Relaxed surfaces of ErAgPb (P-62m)

Miller indices refer to the conventional cell with roughly a = 7.5 Å, c = 4.5 Å. A slab's termination, or an adsorbate's site, needn't be the most stable one. Unless it was free, the lattice is the bulk crystal's, which may come from another functional.

A (11-21) slab with OH added as an adsorbate (9 Ag, 9 Er, 1 H, 1 O and 9 Pb atoms), relaxed in r2SCAN with the first 15 atoms held:
29
Lattice="8.7014 0 0 -0.8835 8.6565 0 0 0 22.4629" pbc="T T F"
Pb 6.576 3.903 6.163
Pb 3.215 6.938 6.163
Er 5.863 0.861 6.738
Er 0.261 5.92 6.738
Ag 2.614 0.484 7.293
Ag 0.217 2.649 7.293
Er 3.725 4.124 7.454
Ag 5.737 6.353 7.565
Pb 7.726 8.554 7.727
Pb 4.351 1.606 9.257
Pb 1.156 4.491 9.257
Er 6.87 3.495 9.467
Er 2.779 7.189 9.467
Ag 6.756 0.228 9.966
Ag -0.459 6.744 9.966
Er 1.298 1.417 10.173
Pb 5.477 6.046 10.492
Ag 3.368 3.674 10.912
Pb 7.517 2.022 12.193
Er 0.569 4.576 12.305
Pb 1.06 7.617 12.358
Er 4.549 0.942 12.514
Ag 3.369 6.023 12.48
Ag 5.707 4.134 12.613
Er 6.655 7.718 12.818
Ag 1.458 1.616 13.141
O 4.82 8.246 13.868
Pb 3.228 3.557 13.981
H 4.311 7.639 14.422

A (11-21) slab with OH added as an adsorbate (9 Ag, 9 Er, 1 H, 1 O and 9 Pb atoms), relaxed in r2SCAN with the first 14 atoms held:
29
Lattice="8.7014 0 0 -0.8835 8.6565 0 0 0 22.4629" pbc="T T F"
Pb 3.207 3.551 6.247
Ag 1.382 1.53 6.77
Ag 5.856 4.262 7.149
Ag 3.646 6.259 7.149
Er 6.926 7.669 7.174
Er 4.481 1.042 7.626
Pb 7.429 1.976 7.614
Er 0.582 4.563 7.626
Pb 1.211 7.591 7.614
Ag 3.561 3.942 9.257
Pb 5.506 6.097 9.272
Er 1.364 1.51 9.692
Ag 6.756 0.228 9.997
Ag -0.459 6.744 9.997
Er 6.761 3.496 10.448
Er 2.716 7.113 10.531
Pb 4.301 1.59 10.671
Pb 1.096 4.421 10.665
Ag -0.042 2.344 12.391
Ag 5.644 6.172 12.358
Pb 7.782 8.216 12.387
Ag 2.555 0.536 12.615
Er 3.484 3.958 12.769
Er 5.92 0.793 13.134
Er 0.426 5.435 13.466
Pb 3.231 7.02 13.738
Pb 6.488 3.792 13.778
O 1.839 3.924 14.223
H 1.465 3.081 14.515

A (11-21) slab (9 Ag, 9 Er and 9 Pb atoms), relaxed in r2SCAN with the first 15 atoms held:
27
Lattice="8.7014 0 0 -0.8835 8.6565 0 0 0 22.4629" pbc="T T F"
Pb 6.576 3.903 6.163
Pb 3.215 6.938 6.163
Er 5.863 0.861 6.738
Er 0.261 5.92 6.738
Ag 2.614 0.484 7.293
Ag 0.217 2.649 7.293
Er 3.725 4.124 7.454
Ag 5.737 6.353 7.565
Pb 7.726 8.554 7.727
Pb 4.351 1.606 9.257
Pb 1.156 4.491 9.257
Er 6.87 3.495 9.467
Er 2.779 7.189 9.467
Ag 6.756 0.228 9.966
Ag -0.459 6.744 9.966
Er 1.289 1.425 10.209
Pb 5.462 6.048 10.42
Ag 3.451 3.82 10.837
Er 4.438 1.033 12.336
Er 0.577 4.521 12.336
Pb 7.396 1.937 12.369
Pb 1.175 7.553 12.368
Ag 5.83 4.28 12.677
Ag 3.663 6.23 12.674
Er 6.833 7.566 12.66
Ag 1.381 1.529 13.158
Pb 3.207 3.55 13.794
